Relaxed structures: R-3m RbNdO2(10-14) on P212121 As2O5(100)

5 cells of RbNdO2(10-14) on 2 of As2O5(100), with [3-2-1-1] along [001]; the film is strained by +4.9% and −0.7% in the plane and −1.3% along its normal. The learned potential PET-MAD placed the film on the substrate, for up to three pairs of terminations. DFT then relaxed up to 6 Å on each side of the interface, with the rest of the substrate held and the rest of the film rigid, and the same atoms of each slab alone.

The strained slab of R-3m RbNdO2(10-14) alone (35 Nd, 70 O and 35 Rb atoms), relaxed in r2SCAN+rVV10:
140
Lattice="0 8.6553 0 -16.954 0 0 0 0 30.24" pbc="T T F"
Rb -16.336 0.433 7.043
Rb -12.948 2.165 7.042
Rb -9.551 3.896 7.047
Rb -6.165 5.625 7.043
Rb -2.774 7.356 7.044
O -10.238 0.828 7.235
O -6.847 2.56 7.235
O -3.457 4.291 7.235
O -0.066 6.022 7.235
O -13.629 7.753 7.235
Nd -7.905 0.447 7.409
Nd -4.514 2.179 7.409
Nd -1.124 3.91 7.409
Nd -14.687 5.641 7.41
Nd -11.296 7.372 7.409
O -2.089 1.586 7.523
O -15.652 3.317 7.523
O -12.262 5.048 7.523
O -8.87 6.779 7.523
O -5.48 8.511 7.523
O -7.806 0.242 9.649
O -4.415 1.973 9.649
O -1.024 3.704 9.649
O -14.588 5.435 9.649
O -11.197 7.167 9.649
Nd -1.999 1.408 9.859
Rb -10.509 1.493 9.904
Nd -15.563 3.139 9.859
Rb -7.118 3.224 9.905
Nd -12.172 4.87 9.859
Rb -3.727 4.954 9.906
Nd -8.781 6.601 9.859
Rb -0.336 6.687 9.905
Nd -5.39 8.332 9.859
Rb -13.898 8.418 9.905
O -16.587 0.944 10.099
O -13.197 2.675 10.099
O -9.806 4.407 10.099
O -6.415 6.137 10.099
O -3.024 7.868 10.099
O -1.972 1.306 12.281
O -15.535 3.037 12.281
O -12.144 4.768 12.281
O -8.754 6.499 12.281
O -5.363 8.23 12.281
Nd -16.517 0.811 12.507
Rb -8.036 0.813 12.508
Nd -13.126 2.543 12.507
Rb -4.645 2.544 12.508
Nd -9.736 4.274 12.507
Rb -1.254 4.275 12.508
Rb -14.817 6.006 12.508
Nd -6.345 6.005 12.507
Rb -11.426 7.738 12.508
Nd -2.954 7.736 12.507
O -14.105 0.314 12.733
O -10.715 2.045 12.733
O -7.324 3.776 12.733
O -3.933 5.508 12.733
O -0.542 7.239 12.733
O -16.486 0.65 14.893
O -13.095 2.381 14.893
O -9.704 4.112 14.893
O -6.313 5.843 14.893
O -2.922 7.575 14.893
Nd -14.077 0.156 15.119
Rb -5.595 0.158 15.12
Nd -10.686 1.887 15.119
Rb -2.204 1.889 15.12
Rb -15.768 3.62 15.12
Nd -7.295 3.618 15.119
Nd -3.904 5.349 15.119
Rb -12.377 5.351 15.12
Rb -8.986 7.082 15.12
Nd -0.513 7.08 15.119
O -8.274 1.39 15.345
O -4.883 3.121 15.345
O -1.493 4.852 15.345
O -15.056 6.583 15.345
O -11.665 8.314 15.345
O -10.655 1.726 17.505
O -7.264 3.457 17.505
O -3.873 5.188 17.505
O -0.482 6.919 17.505
O -14.045 8.65 17.505
Rb -16.718 1.233 17.732
Nd -8.246 1.231 17.732
Rb -13.327 2.964 17.732
Nd -4.855 2.962 17.732
Rb -9.937 4.695 17.732
Nd -1.464 4.693 17.732
Nd -15.027 6.424 17.732
Rb -6.546 6.426 17.732
Nd -11.636 8.155 17.732
Rb -3.155 8.157 17.732
O -5.834 0.734 17.957
O -2.443 2.465 17.957
O -16.006 4.196 17.957
O -12.616 5.927 17.957
O -9.225 7.658 17.957
O -8.166 1.082 20.189
O -4.775 2.813 20.189
O -1.384 4.544 20.189
O -14.947 6.275 20.189
O -11.556 8.006 20.189
Rb -14.225 0.507 20.395
Nd -5.784 0.588 20.448
Rb -10.834 2.238 20.395
Nd -2.393 2.319 20.448
Rb -7.443 3.969 20.395
Nd -15.956 4.05 20.448
Rb -4.052 5.7 20.395
Nd -12.566 5.781 20.448
Rb -0.661 7.431 20.395
Nd -9.175 7.512 20.448
O -3.364 0.008 20.673
O -16.927 1.739 20.673
O -13.536 3.47 20.673
O -10.146 5.201 20.673
O -6.755 6.932 20.673
O -5.687 0.385 22.801
O -2.296 2.116 22.801
O -15.86 3.848 22.801
O -12.469 5.579 22.801
O -9.078 7.31 22.801
Nd -16.805 1.502 22.98
Nd -13.415 3.233 22.98
Nd -10.024 4.964 22.98
Nd -6.633 6.695 22.98
Nd -3.242 8.427 22.98
O -14.471 1.102 23.107
O -11.081 2.833 23.107
O -7.69 4.564 23.107
O -4.299 6.295 23.107
O -0.908 8.026 23.107
Rb -8.385 1.537 23.307
Rb -4.994 3.268 23.307
Rb -1.604 5 23.307
Rb -15.167 6.731 23.307
Rb -11.776 8.462 23.307
